Relaxed structures from a DFT study of interstitial H in amorphous In-Ga-Zn oxide (In:Ga:Zn = 3:1:1)

They can include metastable forms and reference structures, such as a clean host or a free molecule. Learned potentials proposed many of the starting structures, and made any amorphous part.

A periodic cell (Ga14HIn42O98Zn14, charge +1), relaxed in r2SCAN:
169
Lattice="13.0419 0 0 0 13.0419 0 0 0 13.0419" pbc="T T T"
In 4.825 0.685 0.019
In 7.968 12.562 0.111
O 3.029 4.22 0.174
O 1.701 6.917 0.214
In 6.861 9.656 0.367
O 9.982 12.179 0.397
O 9.054 9.476 0.738
O 11.351 1.467 0.803
In 5.028 4.47 0.801
In 3.344 8.186 0.81
O 7.5 4.467 0.94
O 4.946 6.609 0.858
In 12.952 6.043 0.97
O 6.222 11.628 0.992
O 5.657 2.466 1.143
O 11.311 4.597 1.057
O 1.391 2.245 1.254
In 1.459 11.001 1.296
Ga 9.445 4.86 1.353
In 12.495 2.934 1.715
O 3.924 0.484 1.83
O 8.109 0.99 1.766
In 6.899 6.836 1.906
Ga 7.451 2.793 1.954
In 10.052 10.716 2.042
Zn 2.334 3.858 2.06
O 9.089 6.556 2.087
O 3.363 10.1 2.061
O 6.576 8.849 2.382
Zn 2.12 0.982 2.509
O 9.284 3.351 2.481
O 0.614 4.588 2.509
O 12.862 10.326 2.526
In 4.775 11.704 2.46
In 10.103 1.209 2.557
O 4.051 4.223 2.749
O 0.192 7.183 2.825
H 1.935 7.268 2.797
O 2.928 7.37 2.788
O 1.539 12.319 2.897
In 4.751 2.026 3.225
O 10.902 12.355 3.199
O 8.349 11.355 3.331
O 10.417 9.155 3.447
Zn 7.488 0.165 3.564
O 11.656 2.35 3.579
O 6.649 2.738 3.647
O 6.223 5.876 3.63
Zn 9.662 7.419 3.644
O 5.618 0.101 3.839
In 12.418 8.855 3.828
Ga 0.126 5.69 3.924
In 3.542 9.191 3.909
In 12.845 12.015 3.89
O 2.855 1.936 4.023
In 4.137 5.859 4.067
In 7.149 9.823 4.165
O 5.103 10.543 4.266
Zn 10.376 3.777 4.354
O 9.052 0.833 4.577
O 11.488 5.425 4.579
In 6.677 4.282 5.035
O 1.596 5.738 5.092
In 9.793 11.897 5.129
O 1.963 9.682 5.171
O 8.717 4.037 5.338
O 3.779 7.578 5.28
Zn 12.381 1.94 5.389
O 9.53 7.367 5.546
Zn 5.003 12.147 5.47
O 0.374 0.241 5.588
O 4.694 4.579 5.629
O 12.792 7.906 5.602
O 11.771 11.189 5.609
O 6.754 8.415 5.656
O 8.438 10.516 5.931
In 2.329 1.316 5.984
O 0.914 2.866 5.964
O 3.168 12.461 5.972
In 1.78 7.727 6.079
Zn 8.694 5.761 6.235
O 10.912 2.706 6.336
In 11.357 6.666 6.403
In 8.98 1.871 6.462
Ga 1.2 4.55 6.471
Zn 5.063 8.471 6.457
Ga 2.6 10.836 6.534
Zn 8.457 8.7 6.601
O 6.265 12.8 6.704
O 4.109 2.111 6.861
O 6.995 2.518 6.94
Ga 12.828 12.039 6.899
O 7.014 5.546 7.11
O 4.198 10.151 7.146
Ga 4.169 3.944 7.248
O 9.36 12.888 7.204
Zn 7.718 11.714 7.311
Ga 5.663 1.296 7.429
O 12.767 5.253 7.377
O 10.053 5.469 7.607
O 1.081 10.887 7.559
O 2.479 4.454 7.755
O 1.712 7.41 8.082
In 11.216 3.732 8.187
O 4.651 7.697 8.239
O 12.178 12.947 8.328
O 8.362 8.068 8.409
In 7.379 3.951 8.482
O 11.425 7.794 8.477
O 1.84 1.236 8.63
O 9.287 2.799 8.637
O 5.231 4.175 8.722
In 6.548 6.93 8.657
O 6.907 10.89 8.883
Zn 1.624 3.161 8.997
In 13.009 6.507 9.058
In 4.95 9.9 9.119
O 5.297 1.01 9.232
In 10.282 12.573 9.165
O 12.72 2.779 9.274
O 9.981 10.524 9.281
In 9.709 6.597 9.383
Ga 3.045 7.59 9.372
Zn 1.286 10.317 9.43
Ga 0.032 0.949 9.651
Ga 11.156 9.207 9.708
In 3.327 0.263 9.751
O 7.856 5.647 9.873
O 2.986 9.383 9.927
O 11.369 5.317 9.973
O 8.551 0.282 10.1
In 8.162 9.588 10.09
O 6.301 8.438 10.22
O 1.613 12.057 10.19
Ga 8.776 2.069 10.32
In 6.546 12.499 10.298
O 7.118 2.969 10.405
O 12.794 9.541 10.398
O 4.558 11.616 10.384
In 4.867 3.233 10.536
O 2.651 3.815 10.524
O 1.155 6.96 10.603
O 11.444 0.305 10.811
O 3.815 6.671 10.776
O 9.842 8.267 10.799
O 0.818 1.214 11.399
O 3.782 1.623 11.504
O 9.564 3.106 11.609
In 2.281 5.559 11.711
O 7.52 10.88 11.683
In 11.272 4.334 11.828
In 7.812 4.539 11.773
O 5.678 4.816 11.816
In 5.554 7.175 11.823
Zn 3.54 10.473 11.78
Ga 1.298 12.542 11.917
O 6.598 0.602 12.046
In 0.435 8.381 12.017
In 1.892 2.712 12.238
O 0.297 4.405 12.386
O 9.536 5.606 12.516
O 4.8 9.122 12.628
Ga 11.457 0.022 12.661
O 1.899 9.569 12.841
O 2.863 12.107 12.815
O 7.374 7.534 12.883
In 9.663 7.707 12.917
O 11.835 7.52 12.988
O 12.988 12.006 13.025

A periodic cell (Ga14HIn42O98Zn14, charge +1), relaxed in HSE06:
169
Lattice="13.0419 0 0 0 13.0419 0 0 0 13.0419" pbc="T T T"
In 4.85 0.821 0
O 3.032 4.217 0.146
In 7.965 12.543 0.122
O 1.703 6.907 0.22
In 6.895 9.631 0.373
O 9.96 12.17 0.422
O 9.082 9.46 0.727
O 11.342 1.443 0.831
In 5.008 4.509 0.805
In 3.328 8.198 0.817
O 7.532 4.445 0.916
O 4.954 6.627 0.868
O 11.309 4.582 1.035
In 12.953 6.028 0.957
O 5.654 2.516 1.139
O 6.319 11.56 1.051
O 1.369 2.271 1.219
Ga 9.448 4.858 1.346
In 1.453 11.011 1.302
In 12.474 2.92 1.72
O 3.968 0.479 1.777
O 8.115 1 1.772
In 6.91 6.84 1.905
Ga 7.476 2.804 1.952
Zn 2.326 3.865 2.04
O 9.076 6.533 2.101
O 3.362 10.123 2.074
In 10.001 10.712 2.067
Zn 2.148 0.982 2.414
O 6.65 8.834 2.396
In 4.801 11.695 2.413
O 9.296 3.358 2.491
O 0.595 4.572 2.496
In 10.105 1.188 2.574
O 12.952 10.303 2.604
O 4.035 4.264 2.737
O 0.188 7.149 2.813
H 1.942 7.276 2.792
O 2.925 7.401 2.788
O 1.469 12.379 2.853
In 4.774 2.022 3.191
O 10.895 12.328 3.209
O 10.441 9.134 3.415
O 8.351 11.343 3.367
Zn 7.497 0.156 3.566
O 11.645 2.339 3.58
O 6.643 2.752 3.627
O 6.232 5.872 3.62
Zn 9.649 7.421 3.644
O 5.616 0.099 3.791
In 12.42 8.806 3.802
O 2.878 1.943 3.939
Ga 0.127 5.666 3.917
In 3.521 9.214 3.914
In 12.836 12.004 3.906
In 4.163 5.869 4.067
In 7.138 9.826 4.179
O 5.103 10.539 4.235
Zn 10.357 3.772 4.35
O 9.056 0.824 4.596
O 11.5 5.404 4.591
In 6.685 4.285 5.012
O 1.577 5.734 5.098
O 1.988 9.664 5.217
In 9.795 11.906 5.159
O 8.7 4.035 5.349
O 3.776 7.577 5.262
Zn 12.377 1.954 5.399
Zn 4.996 12.155 5.425
O 9.537 7.35 5.549
O 0.381 0.249 5.588
O 4.717 4.572 5.618
O 12.794 7.899 5.592
O 11.764 11.24 5.641
O 6.751 8.439 5.67
In 2.346 1.309 5.863
O 0.943 2.863 5.915
O 8.455 10.519 5.941
O 3.157 12.449 5.919
In 1.779 7.709 6.079
Zn 8.697 5.748 6.263
O 10.9 2.696 6.359
In 11.368 6.656 6.39
In 8.975 1.861 6.485
Ga 1.193 4.538 6.467
Zn 5.047 8.478 6.458
Zn 8.47 8.698 6.594
Ga 2.61 10.844 6.553
O 6.279 12.798 6.639
O 4.101 2.07 6.819
Ga 12.838 12.073 6.921
O 6.995 2.492 6.966
O 7.015 5.545 7.142
Ga 4.165 3.898 7.212
O 4.202 10.161 7.175
O 9.353 12.896 7.231
Zn 7.704 11.714 7.309
Ga 5.657 1.262 7.415
O 12.774 5.25 7.384
O 10.078 5.484 7.608
O 1.095 10.924 7.572
O 2.484 4.413 7.726
O 1.734 7.372 8.075
In 11.197 3.738 8.193
O 4.682 7.694 8.241
O 8.373 8.077 8.415
O 12.174 12.951 8.36
In 7.345 3.939 8.49
O 11.434 7.798 8.482
O 9.266 2.825 8.645
O 1.822 1.227 8.727
O 5.204 4.114 8.703
In 6.577 6.95 8.664
O 6.905 10.891 8.894
Zn 1.624 3.153 8.988
In 13.006 6.512 9.053
In 4.951 9.91 9.14
O 5.293 0.908 9.193
In 10.275 12.578 9.188
O 12.702 2.795 9.267
Ga 3.076 7.585 9.349
O 9.986 10.533 9.312
In 9.712 6.602 9.377
Zn 1.29 10.314 9.437
Ga 0.017 0.98 9.667
Ga 11.156 9.207 9.712
In 3.337 0.254 9.78
O 7.862 5.65 9.869
O 2.997 9.364 9.912
O 11.361 5.331 9.972
O 8.542 0.302 10.104
In 8.165 9.596 10.092
O 6.305 8.442 10.226
O 1.675 12.017 10.236
Ga 8.752 2.089 10.321
In 6.547 12.488 10.307
O 7.09 2.986 10.421
O 12.793 9.533 10.404
O 4.569 11.599 10.423
O 2.623 3.848 10.525
In 4.816 3.336 10.559
O 1.126 6.956 10.609
O 11.425 0.307 10.832
O 3.815 6.668 10.773
O 9.841 8.264 10.793
O 0.802 1.207 11.418
O 3.793 1.672 11.481
O 9.557 3.134 11.593
In 2.268 5.583 11.709
O 7.534 10.867 11.686
In 11.257 4.359 11.818
In 7.814 4.555 11.766
O 5.682 4.85 11.829
In 5.54 7.206 11.832
Zn 3.526 10.495 11.804
Ga 1.263 12.531 11.926
In 0.431 8.378 12.017
O 6.599 0.567 12.066
In 1.846 2.741 12.215
O 0.282 4.42 12.365
O 9.537 5.624 12.515
Ga 11.437 0.006 12.678
O 4.79 9.123 12.653
O 7.368 7.535 12.884
In 9.681 7.708 12.9
O 1.88 9.549 12.87
O 2.802 12.096 12.851
O 11.846 7.513 12.992
O 12.953 11.978 13.02

A periodic cell (Ga14HIn42O98Zn14, charge -1), relaxed in r2SCAN:
169
Lattice="13.0419 0 0 0 13.0419 0 0 0 13.0419" pbc="T T T"
In 4.742 0.66 0.03
O 3.034 4.245 0.176
O 1.698 6.931 0.237
In 7.928 12.543 0.202
In 6.894 9.64 0.416
O 9.97 12.186 0.372
In 5.037 4.436 0.818
O 5.003 6.555 0.845
O 9.115 9.442 0.758
O 11.341 1.462 0.872
In 12.96 5.999 0.947
In 3.316 8.188 0.932
O 7.527 4.426 0.957
O 11.31 4.535 1.039
O 6.183 11.591 1.039
O 1.403 2.262 1.239
O 5.648 2.433 1.166
In 1.234 10.987 1.202
Ga 9.46 4.835 1.387
O 12.467 9.968 1.673
O 8.125 0.979 1.799
In 12.511 2.913 1.77
O 3.85 0.489 1.86
In 6.935 6.811 1.898
In 10.389 10.644 1.858
Ga 7.449 2.765 1.981
Zn 2.334 3.882 2.075
O 9.131 6.548 2.108
O 3.159 10.228 2.157
O 6.63 8.817 2.392
O 9.294 3.336 2.531
O 0.616 4.595 2.528
In 4.696 11.694 2.474
Zn 2.055 0.939 2.564
In 10.119 1.146 2.622
O 1.01 12.459 2.616
O 12.737 7.078 2.728
O 4.059 4.188 2.77
O 3.166 7.422 2.846
O 10.944 12.27 3.222
In 4.705 2.024 3.265
O 8.307 11.385 3.369
Zn 7.453 0.148 3.6
O 11.67 2.307 3.616
O 6.286 5.832 3.597
Zn 9.723 7.554 3.581
In 12.477 8.937 3.559
O 10.424 9.31 3.565
O 6.639 2.698 3.669
O 5.576 0.1 3.827
Ga 0.1 5.754 3.928
In 3.572 9.139 3.934
In 4.181 5.936 4.009
O 2.803 1.864 4.064
In 12.814 12.01 4.146
In 7.157 9.829 4.163
H 0.478 10.285 4.176
O 5.114 10.524 4.255
Zn 10.381 3.76 4.353
O 9.066 0.809 4.585
O 11.557 5.28 4.711
In 6.699 4.274 5.016
O 1.605 5.732 5.052
In 9.74 11.81 5.059
Zn 12.437 1.984 5.408
O 8.732 4.017 5.356
O 3.819 7.527 5.399
O 12.845 7.837 5.404
O 2.156 9.65 5.357
O 9.548 7.366 5.5
Zn 5.006 12.13 5.465
O 4.749 4.665 5.604
O 6.741 8.409 5.649
O 0.42 0.281 5.714
O 11.638 11.407 5.886
O 3.17 12.448 5.922
O 0.946 2.889 6.013
O 8.422 10.489 5.981
In 2.393 1.338 6.12
In 1.798 7.694 6.059
Zn 8.722 5.765 6.197
In 11.404 6.715 6.348
O 10.941 2.67 6.382
In 9.018 1.851 6.464
Ga 1.228 4.585 6.458
Zn 5.058 8.527 6.49
Zn 8.45 8.657 6.581
Ga 2.664 10.864 6.641
O 4.295 2.174 6.672
O 6.297 12.808 6.655
O 7.079 2.517 6.979
O 7.069 5.556 7.14
Ga 12.847 12.154 7.071
Ga 4.231 3.974 7.197
O 4.31 10.256 7.24
Zn 7.691 11.693 7.323
O 9.286 12.913 7.257
Ga 5.731 1.304 7.407
O 12.809 5.299 7.397
O 10.086 5.529 7.575
O 1.102 10.952 7.622
O 2.539 4.462 7.717
In 11.237 3.807 8.149
O 1.72 7.438 8.087
O 4.68 7.733 8.281
O 2.174 1.302 8.365
O 8.358 8.091 8.417
In 7.427 3.954 8.502
O 11.451 7.842 8.47
O 12.165 13.002 8.529
O 9.358 2.83 8.693
O 5.265 4.165 8.708
In 6.557 6.93 8.678
Zn 1.719 3.1 8.945
O 6.947 10.909 8.943
In 13.029 6.549 9.072
In 10.186 12.59 9.145
O 5.358 1.005 9.207
O 12.774 2.864 9.232
In 4.992 9.901 9.195
In 9.718 6.631 9.353
Ga 3.052 7.599 9.382
O 10 10.553 9.361
Zn 1.319 10.312 9.468
In 3.392 0.261 9.687
Ga 11.182 9.226 9.729
Ga 12.701 1.151 9.865
O 7.883 5.659 9.89
O 11.369 5.348 9.957
O 3.017 9.382 9.952
O 8.522 0.31 10.148
In 8.178 9.594 10.137
O 1.752 12.056 10.153
O 6.326 8.439 10.271
In 6.56 12.52 10.348
Ga 8.836 2.087 10.361
O 7.151 2.964 10.415
O 12.814 9.562 10.428
O 4.602 11.619 10.448
In 4.876 3.242 10.526
O 2.653 3.83 10.512
O 1.188 7.004 10.612
O 3.848 6.653 10.762
O 9.851 8.277 10.792
O 11.198 0.579 10.877
O 0.836 1.261 11.302
O 3.776 1.631 11.478
O 9.584 3.139 11.653
In 2.295 5.588 11.714
O 7.537 10.871 11.746
In 11.261 4.43 11.842
In 7.813 4.534 11.789
O 5.686 4.782 11.822
Zn 3.545 10.478 11.833
Ga 1.347 12.591 11.83
In 5.54 7.189 11.868
O 6.556 0.58 12.119
In 0.424 8.395 12.077
In 1.891 2.749 12.236
O 0.313 4.418 12.346
O 9.513 5.606 12.545
Ga 11.406 0.085 12.684
O 4.781 9.11 12.721
O 11.823 7.326 12.778
O 1.93 9.587 12.809
O 12.936 12.063 12.787
O 2.853 12.163 12.809
O 7.397 7.538 12.883
In 9.686 7.687 12.907

A periodic cell (Ga14HIn42O98Zn14, charge -1), relaxed in HSE06:
169
Lattice="13.0419 0 0 0 13.0419 0 0 0 13.0419" pbc="T T T"
In 4.777 0.806 0.016
O 3.037 4.23 0.148
O 1.697 6.912 0.245
In 7.933 12.522 0.227
In 6.94 9.623 0.435
O 9.965 12.182 0.384
O 9.165 9.438 0.745
In 5.022 4.469 0.827
O 11.329 1.462 0.89
O 7.551 4.408 0.938
O 5.022 6.561 0.85
In 3.297 8.199 0.934
O 11.304 4.545 1.035
In 12.949 6.013 0.957
O 6.268 11.53 1.096
O 1.375 2.275 1.224
O 5.645 2.48 1.156
In 1.249 11.012 1.181
Ga 9.456 4.839 1.388
O 12.504 9.991 1.701
O 3.874 0.494 1.797
O 8.13 0.986 1.804
In 12.488 2.922 1.775
In 10.45 10.63 1.831
In 6.945 6.818 1.899
Ga 7.467 2.771 1.978
Zn 2.317 3.893 2.049
O 9.116 6.533 2.124
O 3.165 10.243 2.155
O 6.715 8.806 2.412
In 4.708 11.695 2.422
Zn 2.065 0.93 2.512
O 9.296 3.344 2.537
O 0.599 4.599 2.517
In 10.116 1.14 2.638
O 1.016 12.452 2.624
O 12.784 7.094 2.739
O 4.036 4.205 2.764
O 3.213 7.445 2.84
In 4.7 2.026 3.25
O 10.938 12.262 3.213
O 8.285 11.398 3.434
O 10.448 9.298 3.534
Zn 7.448 0.155 3.618
O 11.662 2.307 3.615
O 6.623 2.704 3.645
O 6.281 5.825 3.577
Zn 9.712 7.561 3.588
In 12.489 8.941 3.574
O 5.556 0.106 3.773
Ga 0.101 5.752 3.925
In 3.557 9.158 3.933
O 2.817 1.828 4.036
In 4.197 5.947 4.006
In 12.805 12.019 4.139
In 7.14 9.843 4.183
H 0.464 10.294 4.216
O 5.102 10.528 4.221
Zn 10.366 3.763 4.36
O 9.076 0.811 4.603
O 11.557 5.286 4.701
In 6.705 4.276 4.978
O 1.586 5.732 5.063
In 9.731 11.803 5.051
Zn 12.431 1.994 5.418
O 8.709 4.033 5.355
O 3.806 7.526 5.387
O 12.843 7.839 5.423
O 2.158 9.634 5.368
Zn 4.983 12.152 5.412
O 9.548 7.354 5.508
O 4.777 4.668 5.596
O 0.409 0.279 5.716
O 6.732 8.44 5.666
O 11.623 11.435 5.876
O 3.162 12.437 5.925
O 0.965 2.883 5.979
O 8.452 10.484 6.005
In 2.401 1.328 6.1
In 1.795 7.685 6.065
Zn 8.714 5.759 6.231
In 11.406 6.702 6.336
O 10.926 2.678 6.393
In 9.023 1.833 6.487
Ga 1.224 4.573 6.457
Zn 5.039 8.514 6.498
O 4.322 2.146 6.626
Zn 8.456 8.655 6.584
Ga 2.656 10.859 6.646
O 6.322 12.8 6.568
O 7.099 2.489 7.008
Ga 12.832 12.158 7.072
Ga 4.239 3.935 7.164
O 7.07 5.555 7.186
O 4.282 10.235 7.269
Zn 7.678 11.69 7.318
O 9.274 12.923 7.298
Ga 5.748 1.266 7.38
O 12.811 5.289 7.4
O 10.108 5.542 7.579
O 1.09 10.956 7.615
O 2.551 4.422 7.689
O 1.743 7.395 8.087
In 11.222 3.811 8.157
O 2.233 1.301 8.345
O 4.707 7.718 8.294
O 8.369 8.091 8.431
In 7.4 3.938 8.515
O 11.459 7.84 8.488
O 12.152 12.981 8.549
O 9.348 2.851 8.709
O 5.243 4.107 8.696
In 6.586 6.943 8.697
Zn 1.723 3.076 8.929
O 6.943 10.903 8.952
In 13.027 6.545 9.061
O 5.384 0.882 9.153
O 12.766 2.849 9.196
In 4.988 9.906 9.21
In 10.169 12.585 9.167
In 9.724 6.628 9.354
Ga 3.081 7.591 9.368
O 10.003 10.556 9.397
Zn 1.324 10.316 9.465
In 3.42 0.255 9.68
Ga 11.184 9.223 9.74
Ga 12.664 1.16 9.867
O 7.893 5.657 9.897
O 3.018 9.364 9.942
O 11.365 5.347 9.961
In 8.178 9.595 10.142
O 1.786 12.058 10.145
O 8.517 0.321 10.169
O 6.326 8.441 10.279
Ga 8.815 2.101 10.367
O 7.129 2.976 10.432
O 12.816 9.56 10.435
In 6.567 12.498 10.364
O 2.616 3.85 10.514
O 4.607 11.599 10.478
In 4.815 3.349 10.55
O 1.153 6.983 10.619
O 3.838 6.652 10.775
O 9.851 8.27 10.79
O 11.181 0.594 10.886
O 0.84 1.265 11.27
O 3.793 1.667 11.444
O 9.578 3.159 11.646
In 2.276 5.6 11.718
In 11.244 4.447 11.845
In 7.814 4.541 11.786
O 5.688 4.811 11.835
O 7.554 10.853 11.754
Ga 1.315 12.587 11.803
In 5.528 7.222 11.883
Zn 3.537 10.489 11.855
O 6.564 0.537 12.143
In 0.429 8.383 12.063
In 1.839 2.769 12.224
O 0.29 4.418 12.346
O 9.512 5.621 12.546
Ga 11.387 0.095 12.691
O 4.774 9.107 12.748
O 11.832 7.348 12.801
O 1.919 9.555 12.827
O 2.766 12.136 12.829
O 12.907 12.074 12.767
O 7.396 7.552 12.888
In 9.695 7.689 12.891

A periodic cell (Ga14HIn42O98Zn14, charge +1), relaxed in r2SCAN:
169
Lattice="13.0419 0 0 0 13.0419 0 0 0 13.0419" pbc="T T T"
In 4.779 0.678 0.035
O 3.066 4.268 0.119
In 7.942 12.569 0.101
O 1.671 6.902 0.24
In 6.844 9.646 0.368
O 9.949 12.176 0.411
O 9.03 9.455 0.726
O 11.364 1.434 0.773
In 5.055 4.453 0.798
O 7.519 4.431 0.926
In 12.919 5.991 0.897
O 4.98 6.578 0.865
In 3.328 8.15 0.904
O 11.315 4.519 1.021
O 6.228 11.621 0.999
O 1.459 2.394 1.244
O 5.646 2.444 1.16
Ga 9.455 4.829 1.333
In 1.476 11.098 1.296
In 12.535 2.877 1.715
O 8.101 0.974 1.775
O 3.902 0.462 1.866
In 6.939 6.844 1.904
Ga 7.448 2.774 1.956
Zn 2.328 4.037 1.983
O 9.148 6.539 2.07
O 3.315 10.283 2.133
In 9.94 10.694 2.061
O 0.898 12.854 2.272
O 6.599 8.85 2.386
In 10.109 1.182 2.518
O 9.293 3.33 2.479
O 0.573 4.677 2.49
In 4.837 11.708 2.511
Zn 2.156 1.102 2.573
O 4.043 4.224 2.743
O 2.988 7.444 2.837
H 1.172 7.478 2.775
O 0.194 7.332 2.886
O 0.259 10.355 2.88
O 10.853 12.297 3.198
In 4.747 2.038 3.262
O 10.544 9.147 3.4
O 8.305 11.33 3.369
Zn 7.489 0.18 3.596
O 11.658 2.33 3.565
O 6.255 5.884 3.605
Zn 9.861 7.364 3.619
O 6.657 2.734 3.654
In 12.847 12.185 3.817
O 5.627 0.102 3.881
Ga 0.109 5.755 3.929
In 3.476 9.188 3.909
In 4.155 5.95 3.984
O 2.896 1.861 4.132
In 12.43 9.173 4.242
In 7.123 9.777 4.203
Zn 10.351 3.786 4.307
O 5.093 10.503 4.314
O 11.424 5.519 4.472
O 9.075 0.827 4.57
In 6.668 4.31 5.011
O 1.555 5.713 5.092
In 9.782 11.876 5.125
O 8.71 4.077 5.313
O 3.798 7.57 5.346
O 1.94 9.621 5.258
Zn 12.368 1.94 5.386
O 9.56 7.392 5.534
Zn 4.977 12.122 5.505
O 0.332 0.209 5.582
O 4.686 4.624 5.578
O 11.803 11.07 5.551
O 12.817 7.829 5.701
O 6.763 8.389 5.71
O 3.103 12.407 5.894
O 0.905 2.828 5.965
O 8.456 10.493 5.951
In 2.334 1.291 6.118
In 1.833 7.649 6.119
Zn 8.673 5.8 6.211
O 10.904 2.737 6.305
In 8.992 1.868 6.449
In 11.336 6.622 6.429
Ga 1.189 4.513 6.459
Zn 5.057 8.508 6.475
Zn 8.477 8.683 6.626
Ga 2.593 10.801 6.569
O 6.265 12.785 6.71
O 4.168 2.123 6.82
O 7.024 2.51 6.939
Ga 12.818 11.973 6.872
O 7.009 5.559 7.11
Ga 4.19 3.962 7.197
O 4.216 10.195 7.187
O 9.369 12.867 7.18
Zn 7.71 11.691 7.315
Ga 5.691 1.296 7.43
O 12.756 5.215 7.38
O 10.02 5.446 7.607
O 1.063 10.856 7.578
O 2.487 4.421 7.718
O 1.717 7.361 8.121
In 11.219 3.708 8.19
O 4.645 7.736 8.272
O 12.163 12.905 8.286
O 8.359 8.057 8.432
O 1.917 1.221 8.51
In 7.391 3.957 8.465
O 11.418 7.765 8.509
O 9.299 2.771 8.626
O 5.234 4.181 8.694
In 6.536 6.931 8.668
O 6.903 10.878 8.897
Zn 1.631 3.129 8.973
In 13.009 6.479 9.073
In 10.27 12.546 9.149
O 5.298 0.996 9.225
O 12.739 2.706 9.226
In 4.947 9.892 9.155
O 9.979 10.498 9.288
In 9.706 6.577 9.395
Ga 3.038 7.606 9.398
Zn 1.262 10.332 9.46
Ga 0.017 0.878 9.645
Ga 11.153 9.184 9.738
In 3.329 0.259 9.752
O 7.854 5.634 9.871
O 11.366 5.261 9.955
O 2.958 9.398 9.96
O 8.536 0.256 10.086
In 8.159 9.574 10.107
O 1.521 12.138 10.118
Ga 8.763 2.043 10.297
O 6.297 8.428 10.256
In 6.528 12.492 10.301
O 7.115 2.954 10.375
O 12.787 9.54 10.425
O 4.533 11.609 10.406
In 4.861 3.243 10.511
O 2.641 3.817 10.491
O 1.122 6.981 10.633
O 11.43 0.289 10.784
O 3.812 6.675 10.781
O 9.839 8.246 10.819
O 0.806 1.227 11.393
O 3.777 1.63 11.492
O 9.551 3.062 11.601
In 2.268 5.574 11.692
O 7.501 10.874 11.687
In 11.264 4.266 11.807
In 7.814 4.513 11.758
O 5.69 4.801 11.801
Zn 3.532 10.442 11.829
In 5.543 7.159 11.852
Ga 1.249 12.535 11.887
O 6.556 0.597 12.05
In 0.439 8.41 12.062
In 1.906 2.725 12.219
O 0.296 4.415 12.329
O 9.547 5.574 12.496
Ga 11.444 13.01 12.644
O 4.773 9.099 12.691
O 2.834 12.13 12.758
O 7.384 7.519 12.885
In 9.659 7.677 12.931
O 1.912 9.563 12.918
O 12.913 11.846 12.867
O 11.828 7.523 13.015
